Relaxed structures from a DFT study of As on Ga's site at the intrinsic stacking fault on (111) in GaN (F-43m)

They can include metastable forms and reference structures, such as a clean host or a free molecule. Learned potentials proposed many of the starting structures, and made any amorphous part.

A guest at one site (AsGa95N96), relaxed in r2SCAN:
192
Lattice="9.543 -5.5097 0 0 11.0193 0 0 0 20.7713" pbc="T T T"
Ga 7.955 -2.759 0.005
Ga 3.18 -0.007 0.008
Ga 6.358 -0.003 0.004
Ga 7.951 2.749 0.01
Ga 1.591 2.75 0.001
Ga 4.769 2.75 0.005
Ga -0.001 5.507 0
Ga 3.182 5.507 0
Ga 6.367 5.507 0.004
Ga 1.591 8.257 0.011
Ga 4.774 8.259 0.01
Ga 0.002 11.012 0.008
N 6.354 0.005 1.949
N 9.541 0.005 1.946
N 1.591 2.757 1.948
N 3.183 5.514 1.946
N 6.37 5.515 1.949
N 4.774 -2.754 1.959
N 7.955 -2.752 1.951
N 0.002 -0.001 1.955
N 3.179 -0.001 1.955
N 4.769 2.758 1.951
N 7.951 2.755 1.959
N 1.591 8.265 1.96
Ga 6.368 -3.67 2.604
Ga 1.591 -0.916 2.609
Ga 4.77 -0.916 2.605
Ga 7.947 -0.91 2.588
Ga 0.002 1.837 2.598
Ga 3.18 1.837 2.598
Ga 6.357 1.84 2.604
Ga 1.591 4.597 2.589
Ga 4.778 4.599 2.588
Ga 7.955 4.593 2.605
Ga -0.001 7.348 2.606
Ga 3.183 7.348 2.606
N 7.938 -0.899 4.528
N 0.001 1.844 4.544
N 3.18 1.844 4.544
N 1.591 4.602 4.532
N 4.787 4.611 4.528
N 6.371 -3.663 4.554
N 1.591 -0.906 4.562
N 4.768 -0.911 4.555
N 6.354 1.846 4.554
N 7.957 4.599 4.555
N 0 7.354 4.556
N 3.182 7.354 4.556
Ga 7.96 -4.583 5.202
Ga 3.18 -1.83 5.205
Ga 6.363 -1.825 5.197
Ga 9.528 -1.816 5.162
Ga 1.591 0.936 5.205
Ga 4.765 0.926 5.202
Ga 7.947 0.929 5.199
Ga 3.197 3.694 5.162
Ga 6.361 3.685 5.197
Ga 1.591 6.43 5.203
Ga 4.778 6.438 5.199
Ga 0.002 9.189 5.205
N 6.361 -1.822 7.147
N 9.5 -1.802 7.082
N 7.943 0.936 7.145
N 3.225 3.707 7.082
N 6.364 3.687 7.147
N 4.782 6.445 7.145
N 7.966 -4.586 7.16
N 3.177 -1.825 7.16
N 4.759 0.924 7.16
N 1.591 0.96 7.169
N 1.591 6.432 7.151
N 0.005 9.194 7.16
Ga 1.591 2.862 7.727
Ga 4.777 -2.743 7.798
Ga 7.959 -2.739 7.784
Ga 0.016 0.011 7.795
Ga 3.166 0.011 7.795
Ga 6.359 0.013 7.797
Ga 9.538 0.007 7.806
Ga 4.766 2.771 7.784
Ga 7.948 2.767 7.798
Ga 3.187 5.517 7.806
Ga 6.366 5.522 7.797
Ga 1.591 8.262 7.803
N 1.591 3.344 9.503
N 4.802 -2.729 9.746
N 7.969 -2.746 9.74
N 6.333 0.015 9.748
N 9.472 0.102 9.749
N 4.756 2.763 9.74
N 7.923 2.781 9.746
N 6.392 5.525 9.748
N 3.253 5.612 9.749
N 3.149 -0.058 9.785
N 1.591 8.255 9.752
N 0.033 10.961 9.785
Ga 7.969 -4.577 10.403
Ga 6.379 -1.82 10.393
Ga 9.539 -1.751 10.353
As 1.591 0.946 10.421
Ga 4.756 0.933 10.403
Ga 7.906 0.958 10.401
Ga 9.537 3.61 10.414
Ga 6.346 3.69 10.393
Ga 3.185 3.758 10.353
Ga 1.591 6.407 10.37
Ga 4.819 6.468 10.401
Ga 3.188 9.12 10.414
N 6.369 -1.853 12.344
N 4.76 0.897 12.348
N 0.006 3.649 12.317
N 3.176 3.649 12.317
N 6.355 3.657 12.344
N 1.591 6.401 12.331
N 7.964 6.406 12.348
N 1.591 0.802 12.388
N 7.938 0.901 12.351
N 9.534 3.627 12.357
N 4.786 6.411 12.351
N 3.191 9.137 12.357
Ga 7.964 -2.769 12.981
Ga 3.212 -0.065 13.021
Ga 6.359 -0.019 12.994
Ga 9.542 -0.021 12.973
Ga 1.591 2.73 12.962
Ga 4.761 2.741 12.981
Ga 7.936 2.727 13.001
Ga 9.513 5.444 13.021
Ga 3.183 5.489 12.973
Ga 6.366 5.49 12.994
Ga 1.591 8.226 12.995
Ga 4.789 8.237 13.001
N 7.957 -2.773 14.932
N 6.359 -0.019 14.942
N 1.591 2.725 14.914
N 4.768 2.737 14.932
N 7.947 2.735 14.947
N -0.001 5.489 14.927
N 3.182 5.489 14.927
N 6.366 5.49 14.942
N 1.591 8.241 14.942
N 4.778 8.244 14.947
N 3.187 -0.029 14.957
N 9.537 5.481 14.957
Ga 4.779 -0.943 15.602
Ga 7.954 -0.936 15.582
Ga 0.001 1.817 15.582
Ga 3.181 1.817 15.582
Ga 6.355 1.818 15.588
Ga 9.541 1.814 15.585
Ga 1.591 4.569 15.569
Ga 4.771 4.574 15.582
Ga 7.946 4.567 15.602
Ga 3.184 7.323 15.585
Ga 6.369 7.327 15.588
Ga 1.591 10.075 15.595
N 4.773 -0.934 17.545
N 7.953 -0.931 17.531
N 0.003 1.824 17.529
N 3.179 1.824 17.529
N 6.358 1.824 17.535
N 9.542 1.822 17.533
N 1.591 4.577 17.52
N 4.772 4.579 17.531
N 7.952 4.576 17.545
N 3.183 7.331 17.533
N 6.367 7.333 17.535
N 1.591 10.084 17.54
Ga 6.366 -1.85 18.186
Ga 1.591 0.905 18.181
Ga 4.768 0.906 18.183
Ga 7.95 0.906 18.18
Ga 0.001 3.662 18.176
Ga 3.18 3.662 18.176
Ga 6.359 3.66 18.186
Ga 1.591 6.413 18.176
Ga 4.775 6.416 18.18
Ga 7.957 6.416 18.183
Ga 0 9.166 18.187
Ga 3.182 9.166 18.187
N 6.364 -1.842 20.132
N 1.591 0.911 20.128
N 4.767 0.913 20.129
N 7.95 0.913 20.128
N 0.001 3.669 20.124
N 3.181 3.669 20.124
N 6.361 3.667 20.132
N 1.591 6.422 20.124
N 4.775 6.423 20.128
N 7.957 6.423 20.129
N 0 9.174 20.134
N 3.182 9.174 20.134

A guest at one site (AsGa95N96), relaxed in r2SCAN:
192
Lattice="9.543 -5.5097 0 0 11.0193 0 0 0 20.7713" pbc="T T T"
Ga 4.77 -2.751 -0.001
Ga 7.955 -2.757 0
Ga 3.184 0.003 0.003
Ga 6.366 -0.001 0.005
Ga 1.595 2.755 0.003
Ga 4.775 2.757 0.006
Ga 0.002 5.506 -0.001
Ga 3.183 5.512 0.005
Ga 1.59 8.267 0
N 7.948 -2.76 1.946
N 9.54 -0.011 1.944
N 7.947 2.749 1.942
N 6.354 5.507 1.942
N 9.539 5.507 1.943
N 1.584 8.263 1.946
N 4.76 8.267 1.944
N 3.178 0 1.95
N 6.36 -0.004 1.954
N 1.59 2.752 1.95
N 4.768 2.753 1.955
N 3.177 5.509 1.954
Ga 9.541 -3.677 2.593
Ga 4.766 -0.919 2.6
Ga 7.95 -0.926 2.599
Ga 3.177 1.834 2.605
Ga 6.359 1.833 2.601
Ga 9.537 1.825 2.583
Ga 1.587 4.587 2.6
Ga 4.767 4.59 2.601
Ga 7.945 4.587 2.585
Ga 3.173 7.347 2.599
Ga 6.349 7.346 2.583
Ga 1.586 10.1 2.593
N 9.535 -3.68 4.54
N 7.946 -0.932 4.549
N 9.531 1.812 4.523
N 7.941 4.584 4.527
N 3.166 7.347 4.549
N 6.335 7.348 4.523
N 1.581 10.096 4.54
N 4.761 -0.92 4.55
N 3.168 1.829 4.557
N 6.353 1.83 4.551
N 1.584 4.582 4.55
N 4.762 4.586 4.551
Ga 6.35 -1.845 5.193
Ga 9.537 -1.848 5.198
Ga 1.573 0.907 5.2
Ga 4.763 0.915 5.2
Ga 7.944 0.906 5.195
Ga 9.531 3.647 5.157
Ga 3.174 3.667 5.201
Ga 6.357 3.67 5.198
Ga 1.577 6.421 5.193
Ga 4.757 6.426 5.195
Ga 7.924 6.429 5.157
Ga 3.168 9.183 5.198
N 6.346 -1.844 7.142
N 7.94 0.899 7.14
N 9.532 3.617 7.077
N 6.356 3.669 7.146
N 1.576 6.417 7.142
N 4.749 6.426 7.14
N 7.899 6.446 7.077
N 3.167 -1.83 7.155
N 1.552 0.895 7.164
N 4.757 0.915 7.155
N 0 3.657 7.155
N 3.171 3.661 7.155
Ga 9.448 5.454 7.722
Ga 7.939 -2.77 7.78
Ga 3.161 0.006 7.79
Ga 6.352 -0.012 7.793
Ga 9.531 -0.011 7.792
Ga 1.586 2.734 7.79
Ga 7.946 2.745 7.802
Ga 4.771 2.754 7.799
Ga 3.166 5.506 7.793
Ga 6.35 5.509 7.802
Ga 1.571 8.26 7.78
Ga 4.756 8.259 7.792
N 9.031 5.214 9.498
N 7.95 -2.775 9.735
N 6.352 -0.041 9.741
N 7.897 2.64 9.744
N 4.777 2.758 9.747
N -0.001 5.474 9.744
N 3.141 5.52 9.741
N 6.235 5.519 9.744
N 1.572 8.272 9.735
N 4.741 8.281 9.744
N 3.213 0.055 9.78
N 1.654 2.753 9.78
Ga 9.469 3.625 10.348
Ga 7.874 6.387 10.348
Ga 6.353 -1.861 10.388
Ga 9.535 -1.859 10.398
As 1.564 0.902 10.417
Ga 4.827 0.942 10.409
Ga 7.939 0.856 10.396
Ga 3.229 3.708 10.409
Ga 6.377 3.682 10.366
Ga 1.565 6.432 10.388
Ga 4.711 6.447 10.396
Ga 3.158 9.187 10.398
N 7.973 -4.586 12.312
N 3.191 -1.818 12.343
N 6.377 -1.836 12.339
N 7.972 0.912 12.346
N 0.022 3.672 12.343
N 6.383 3.685 12.326
N 1.598 6.44 12.339
N 4.776 6.447 12.346
N 0.015 9.198 12.312
N 4.813 0.932 12.352
N 1.688 0.975 12.384
N 3.214 3.702 12.352
Ga 7.967 -2.759 12.976
Ga 4.784 -2.744 12.989
Ga 0.018 0.01 12.958
Ga 3.25 0.004 13.016
Ga 6.392 -0.003 12.996
Ga 1.629 2.812 13.016
Ga 4.802 2.772 12.99
Ga 7.969 2.762 12.969
Ga 0.016 5.515 12.989
Ga 3.194 5.537 12.996
Ga 6.376 5.52 12.969
Ga 1.594 8.279 12.976
N 7.967 -2.751 14.927
N 4.784 -2.744 14.937
N 0.023 0.013 14.909
N 6.38 0.003 14.942
N 4.789 2.765 14.937
N 7.968 2.762 14.922
N 0.016 5.515 14.938
N 3.193 5.523 14.942
N 6.377 5.519 14.922
N 1.601 8.275 14.927
N 3.206 0.007 14.952
N 1.61 2.773 14.952
Ga 6.375 -3.667 15.577
Ga 1.605 -0.91 15.577
Ga 4.794 -0.914 15.597
Ga 7.97 -0.917 15.583
Ga 0.015 1.845 15.577
Ga 3.201 1.848 15.59
Ga 6.38 1.844 15.58
Ga 1.605 4.608 15.597
Ga 4.787 4.603 15.58
Ga 7.969 4.601 15.565
Ga 0.012 7.354 15.577
Ga 3.191 7.36 15.583
N 6.37 -3.669 17.526
N 1.598 -0.912 17.524
N 4.783 -0.913 17.54
N 7.963 -0.918 17.53
N 0.01 1.839 17.524
N 3.193 1.843 17.536
N 6.373 1.841 17.528
N 1.601 4.598 17.54
N 4.781 4.598 17.528
N 7.963 4.597 17.516
N 0.008 7.351 17.526
N 3.187 7.355 17.53
Ga 7.96 -4.588 18.171
Ga 3.187 -1.829 18.178
Ga 6.372 -1.835 18.181
Ga 1.6 0.923 18.176
Ga 4.783 0.924 18.182
Ga 7.962 0.92 18.175
Ga 0.01 3.674 18.178
Ga 3.192 3.68 18.182
Ga 6.372 3.679 18.171
Ga 1.598 6.436 18.181
Ga 4.778 6.435 18.175
Ga 0.007 9.188 18.171
N 7.954 -4.592 20.119
N 3.18 -1.832 20.124
N 6.365 -1.837 20.127
N 1.594 0.92 20.123
N 4.777 0.921 20.129
N 7.956 0.916 20.123
N 0.004 3.67 20.124
N 3.186 3.676 20.129
N 6.364 3.674 20.12
N 1.592 6.43 20.127
N 4.772 6.431 20.123
N 0.001 9.184 20.119
Ga 0.001 0 20.768
Ga 7.953 2.754 20.767
Ga 6.362 5.51 20.767

A guest at one site (AsGa95N96), relaxed in r2SCAN:
192
Lattice="9.543 -5.5097 0 0 11.0193 0 0 0 20.7713" pbc="T T T"
Ga 9.536 -5.504 0.003
Ga 7.945 -2.75 0.006
Ga 9.537 0.005 0.005
Ga 1.582 2.758 0.003
Ga 4.765 2.756 0
Ga 7.95 2.761 -0.001
Ga 3.175 5.508 -0.001
Ga 6.355 5.512 0.005
Ga 1.587 8.27 0
N 3.181 0 1.943
N 6.366 0 1.941
N 4.772 2.752 1.946
N 7.96 2.76 1.944
N 3.18 5.501 1.944
N 1.593 8.266 1.946
N 4.773 8.261 1.941
N 9.542 -5.507 1.95
N 7.952 -2.754 1.955
N 1.587 2.754 1.95
N 0 5.512 1.954
N 6.36 5.508 1.954
Ga 1.591 -0.916 2.593
Ga 4.775 -0.92 2.585
Ga 7.953 -0.917 2.601
Ga 0 1.836 2.604
Ga 3.18 1.836 2.593
Ga 6.371 1.839 2.583
Ga 1.59 4.589 2.6
Ga 4.77 4.586 2.599
Ga 7.954 4.593 2.6
Ga 0.004 7.35 2.599
Ga 3.183 7.338 2.583
Ga 6.361 7.345 2.601
N 1.596 -0.92 4.54
N 4.78 -0.923 4.527
N 3.186 1.833 4.54
N 6.385 1.841 4.523
N 4.775 4.58 4.549
N 0.011 7.349 4.549
N 3.189 7.324 4.523
N 6.367 -3.676 4.551
N 7.958 -0.921 4.551
N 0.009 1.831 4.557
N 1.593 4.585 4.55
N 7.96 4.592 4.55
Ga 7.957 -4.592 5.2
Ga 6.363 -1.837 5.198
Ga 1.605 0.91 5.2
Ga 4.796 0.923 5.157
Ga 7.963 0.919 5.194
Ga 0.003 3.669 5.2
Ga 3.183 3.664 5.198
Ga 6.371 3.667 5.192
Ga 1.6 6.424 5.193
Ga 4.776 6.419 5.194
Ga 0.009 9.185 5.198
Ga 3.19 9.16 5.157
N 6.364 -1.838 7.146
N 4.821 0.94 7.077
N 7.971 0.919 7.14
N 6.374 3.668 7.142
N 1.601 6.42 7.142
N 4.78 6.412 7.14
N 3.188 9.129 7.077
N 7.964 -4.592 7.155
N 1.626 0.898 7.163
N 0.006 3.664 7.155
N 3.178 3.66 7.155
N 0.01 9.193 7.155
Ga 3.272 -0.053 7.722
Ga 7.949 -2.753 7.798
Ga 0.017 0.009 7.79
Ga 6.37 0.002 7.801
Ga 1.591 2.736 7.79
Ga 4.781 2.742 7.78
Ga 7.964 2.752 7.792
Ga 0.012 5.509 7.793
Ga 3.189 5.501 7.792
Ga 6.368 5.5 7.793
Ga 1.606 8.263 7.78
Ga 4.774 8.257 7.802
N 3.69 -0.294 9.498
N 7.943 -2.749 9.747
N 6.485 0.012 9.744
N 4.77 2.737 9.735
N 7.979 2.774 9.744
N 0.036 5.523 9.741
N 3.178 5.477 9.744
N 6.369 5.472 9.741
N 4.823 8.152 9.744
N 1.605 8.275 9.735
N 9.508 -5.451 9.78
N 1.522 2.756 9.78
Ga 4.846 0.88 10.348
Ga 3.251 9.137 10.348
Ga 6.343 -1.825 10.366
Ga 9.49 -1.798 10.409
As 1.613 0.906 10.417
Ga 8.01 0.94 10.396
Ga 3.184 3.653 10.398
Ga 6.367 3.652 10.388
Ga 1.612 6.434 10.388
Ga 4.781 6.368 10.396
Ga 7.893 6.454 10.409
Ga 0.019 9.19 10.398
N 3.162 -1.819 12.312
N 6.337 -1.822 12.326
N 4.746 0.926 12.312
N 7.943 0.94 12.346
N 3.155 3.675 12.343
N 6.343 3.676 12.339
N 9.529 3.695 12.343
N 1.578 6.443 12.339
N 4.748 6.425 12.346
N 9.506 -1.805 12.352
N 1.488 0.977 12.384
N 7.906 6.444 12.352
Ga 7.918 -2.735 12.99
Ga 3.158 0.013 12.957
Ga 6.344 0.013 12.968
Ga 9.526 0.03 12.996
Ga 1.548 2.815 13.016
Ga 4.753 2.753 12.976
Ga 7.936 2.768 12.989
Ga 3.161 5.517 12.989
Ga 6.328 5.509 12.996
Ga 9.47 5.517 13.016
Ga 1.583 8.282 12.976
Ga 4.751 8.274 12.968
N 7.93 -2.742 14.937
N 3.154 0.016 14.909
N 6.343 0.012 14.922
N 9.527 0.016 14.942
N 4.753 2.761 14.927
N 7.936 2.768 14.937
N 3.161 5.517 14.937
N 6.34 5.516 14.942
N 1.576 8.278 14.927
N 4.752 8.275 14.922
N 1.567 2.775 14.952
N 9.514 5.52 14.952
Ga 9.519 -3.659 15.59
Ga 1.572 -0.907 15.577
Ga 4.751 -0.906 15.564
Ga 7.933 -0.904 15.58
Ga 3.162 1.847 15.577
Ga 6.345 1.845 15.577
Ga 9.529 1.853 15.583
Ga 1.571 4.611 15.597
Ga 4.75 4.596 15.583
Ga 7.926 4.598 15.597
Ga 3.165 7.357 15.577
Ga 6.34 7.356 15.58
N 9.527 -3.664 17.535
N 1.579 -0.909 17.524
N 4.757 -0.91 17.515
N 7.939 -0.909 17.528
N 3.167 1.842 17.524
N 6.35 1.844 17.526
N 9.533 1.848 17.53
N 1.576 4.601 17.54
N 4.757 4.595 17.53
N 7.937 4.599 17.54
N 3.169 7.353 17.526
N 6.347 7.353 17.528
Ga 7.937 -4.583 18.182
Ga 3.17 -1.829 18.171
Ga 6.348 -1.828 18.171
Ga 9.528 -1.827 18.182
Ga 1.577 0.926 18.176
Ga 4.76 0.924 18.171
Ga 7.942 0.928 18.175
Ga 3.167 3.677 18.178
Ga 6.347 3.678 18.181
Ga 9.533 3.683 18.178
Ga 1.579 6.438 18.181
Ga 4.758 6.432 18.175
N 7.943 -4.586 20.129
N 3.176 -1.833 20.119
N 6.356 -1.833 20.119
N 9.534 -1.831 20.129
N 1.583 0.922 20.123
N 4.766 0.921 20.119
N 7.948 0.924 20.123
N 3.173 3.672 20.124
N 6.355 3.676 20.127
N 9.54 3.68 20.124
N 1.585 6.433 20.127
N 4.764 6.429 20.123
Ga 3.176 0.003 20.768
Ga 6.358 0.003 20.767
Ga 4.767 8.266 20.767

A guest at one site (AsGa95N96), relaxed in r2SCAN:
192
Lattice="9.543 -5.5097 0 0 11.0193 0 0 0 20.7713" pbc="T T T"
Ga 6.362 0 -0.001
Ga 3.181 5.51 -0.001
N 4.764 -2.751 1.944
N 7.948 -2.753 1.939
N 0 0 1.933
N 3.186 0.003 1.939
N 7.954 2.75 1.939
N 1.596 2.757 1.939
N 4.78 2.759 1.944
N 0 5.501 1.944
N 6.358 5.513 1.939
N 1.59 8.259 1.939
N 6.362 0 1.952
N 3.181 5.51 1.952
Ga 6.354 -3.668 2.574
Ga 1.596 -0.921 2.56
Ga 4.771 -0.916 2.59
Ga 7.952 -0.92 2.59
Ga 0.001 1.842 2.561
Ga 3.19 1.841 2.574
Ga 6.365 1.836 2.59
Ga 1.592 4.59 2.59
Ga 4.773 4.593 2.59
Ga 7.948 4.589 2.56
Ga 0.001 7.337 2.574
Ga 3.179 7.346 2.59
N 6.353 -3.668 4.526
N 1.598 -0.922 4.51
N 4.771 -0.917 4.545
N 7.952 -0.919 4.545
N 0.001 1.844 4.51
N 3.191 1.842 4.526
N 6.364 1.836 4.545
N 1.592 4.59 4.545
N 4.773 4.592 4.545
N 7.946 4.587 4.51
N 0.001 7.335 4.526
N 3.18 7.346 4.545
Ga 7.951 -4.59 5.11
Ga 1.593 0.919 5.11
Ga 0.001 9.18 5.11
Ga 3.182 -1.837 5.184
Ga 6.362 -1.837 5.187
Ga 4.772 0.919 5.187
Ga 7.954 0.918 5.187
Ga 0.001 3.673 5.184
Ga 3.182 3.673 5.187
Ga 6.362 3.673 5.184
Ga 1.591 6.428 5.187
Ga 4.772 6.428 5.187
N 7.986 -4.61 7.057
N 3.177 -1.834 7.137
N 6.368 -1.846 7.139
N 1.558 0.899 7.057
N 4.761 0.918 7.139
N 7.959 0.928 7.139
N 0.001 3.668 7.137
N 3.176 3.663 7.139
N 6.366 3.675 7.137
N 1.585 6.438 7.139
N 4.783 6.428 7.139
N 0 9.22 7.057
Ga 4.771 -2.754 7.801
Ga 7.96 -2.752 7.8
As 0.001 0 7.811
Ga 3.18 -0.007 7.8
Ga 6.362 0 7.794
Ga 1.584 2.757 7.8
Ga 4.773 2.755 7.801
Ga 7.948 2.759 7.8
Ga 0.001 5.508 7.801
Ga 3.182 5.51 7.794
Ga 6.364 5.503 7.8
Ga 1.596 8.269 7.8
N 4.764 -2.75 9.743
N 7.951 -2.767 9.737
N 3.172 0.008 9.737
N 6.362 0 9.734
N 1.593 2.743 9.737
N 4.78 2.759 9.743
N 7.964 2.759 9.737
N 0 5.5 9.743
N 3.181 5.51 9.734
N 6.372 5.517 9.737
N 1.58 8.268 9.737
Ga 3.17 -1.83 10.405
Ga 6.361 -1.836 10.396
Ga 4.774 0.919 10.396
Ga 7.953 0.916 10.396
Ga 0 3.659 10.405
Ga 3.183 3.674 10.396
Ga 6.374 3.68 10.405
Ga 1.591 6.426 10.396
Ga 4.77 6.429 10.396
Ga 7.925 -4.575 10.494
N 0 0 10.489
Ga 1.619 0.934 10.494
Ga 0 9.15 10.494
N 3.176 -1.834 12.349
N 6.353 -1.825 12.338
N 4.787 0.921 12.338
N 7.947 0.904 12.338
N 0 3.667 12.349
N 3.191 3.685 12.338
N 6.368 3.676 12.349
N 1.596 6.413 12.338
N 4.757 6.43 12.338
N 7.862 -4.539 12.436
N 1.682 0.971 12.436
N 0 9.077 12.436
Ga 0 0 12.803
Ga 4.771 -2.754 12.986
Ga 7.936 -2.732 13.026
Ga 3.21 0.003 13.026
Ga 6.362 0 12.991
Ga 7.942 2.729 13.026
Ga 1.608 2.778 13.026
Ga 4.773 2.755 12.986
Ga 0 5.508 12.986
Ga 3.181 5.509 12.991
Ga 6.334 5.513 13.026
Ga 1.602 8.238 13.026
N 4.777 -2.758 14.937
N 0 0 14.876
N 6.362 0 14.941
N 4.767 2.752 14.937
N 0 5.515 14.937
N 3.181 5.509 14.941
N 7.952 -2.738 14.965
N 3.196 -0.007 14.965
N 7.939 2.745 14.965
N 1.592 2.771 14.965
N 6.347 5.502 14.965
N 1.605 8.255 14.965
Ga 6.366 -3.675 15.588
Ga 1.573 -0.908 15.559
Ga 4.779 -0.925 15.594
Ga 7.955 -0.909 15.594
Ga 0 1.816 15.559
Ga 3.178 1.835 15.588
Ga 6.353 1.834 15.594
Ga 1.589 4.601 15.594
Ga 4.765 4.585 15.594
Ga 7.97 4.601 15.559
Ga 0 7.35 15.588
Ga 3.191 7.343 15.594
N 6.361 -3.673 17.538
N 1.588 -0.917 17.522
N 4.775 -0.921 17.541
N 7.953 -0.914 17.541
N 0 1.833 17.522
N 3.183 1.837 17.538
N 6.359 1.834 17.541
N 1.591 4.595 17.541
N 4.768 4.589 17.541
N 7.956 4.593 17.522
N 0 7.345 17.538
N 3.185 7.344 17.541
Ga 7.956 -4.593 18.165
Ga 3.177 -1.834 18.167
Ga 6.364 -1.837 18.179
Ga 1.588 0.917 18.165
Ga 4.771 0.917 18.179
Ga 7.953 0.92 18.179
Ga 0 3.667 18.167
Ga 3.18 3.672 18.179
Ga 6.367 3.676 18.167
Ga 1.591 6.429 18.179
Ga 4.773 6.427 18.179
Ga 0 9.186 18.165
N 7.952 -4.591 20.119
N 3.178 -1.835 20.12
N 6.36 -1.836 20.129
N 1.592 0.919 20.119
N 4.774 0.92 20.129
N 7.953 0.916 20.129
N 0 3.669 20.12
N 3.184 3.674 20.129
N 6.366 3.675 20.12
N 1.591 6.425 20.129
N 4.77 6.429 20.129
N 0 9.182 20.119
Ga 4.767 -2.752 20.763
Ga 7.951 -2.755 20.759
Ga 0 0 20.753
Ga 3.182 0.001 20.759
Ga 1.593 2.755 20.759
Ga 4.777 2.758 20.763
Ga 7.954 2.753 20.759
Ga 0 5.504 20.763
Ga 6.362 5.511 20.759
Ga 1.59 8.263 20.759
